Relaxed surfaces of TiN (Fm-3m)

Miller indices refer to the conventional cell with roughly a = 4.2 Å. A slab's termination, or an adsorbate's site, needn't be the most stable one. Unless it was free, the lattice is the bulk crystal's, which may come from another functional.

A (100) slab with CO added as an adsorbate (CN16OTi16), relaxed in r2SCAN with the first 16 atoms held:
34
Lattice="5.9855 0 0 0 5.9855 0 0 0 21.0486" pbc="T T F"
N 1.496 1.496 6.065
N 4.489 1.496 6.065
N 1.496 4.489 6.065
N 4.489 4.489 6.065
Ti 0 0 6.225
Ti 2.993 0 6.225
Ti 0 2.993 6.225
Ti 2.993 2.993 6.225
N 0 0 8.187
N 2.993 0 8.187
N 0 2.993 8.187
N 2.993 2.993 8.187
Ti 1.496 1.496 8.259
Ti 4.489 1.496 8.259
Ti 1.496 4.489 8.259
Ti 4.489 4.489 8.259
Ti 0.02 3.013 10.326
Ti 2.972 3.013 10.326
N 1.496 4.489 10.343
Ti 0.021 5.965 10.325
Ti 2.972 5.965 10.325
N 1.496 1.497 10.368
N 4.489 1.497 10.36
N 4.489 4.489 10.368
Ti 1.496 1.496 12.342
Ti 4.489 1.497 12.326
Ti 4.489 4.49 12.342
N 3.011 0.019 12.474
N 5.967 0.019 12.474
N 3.012 2.975 12.475
N 5.967 2.975 12.475
Ti 1.496 4.49 12.467
C 1.496 4.486 14.619
O 1.496 4.481 15.761
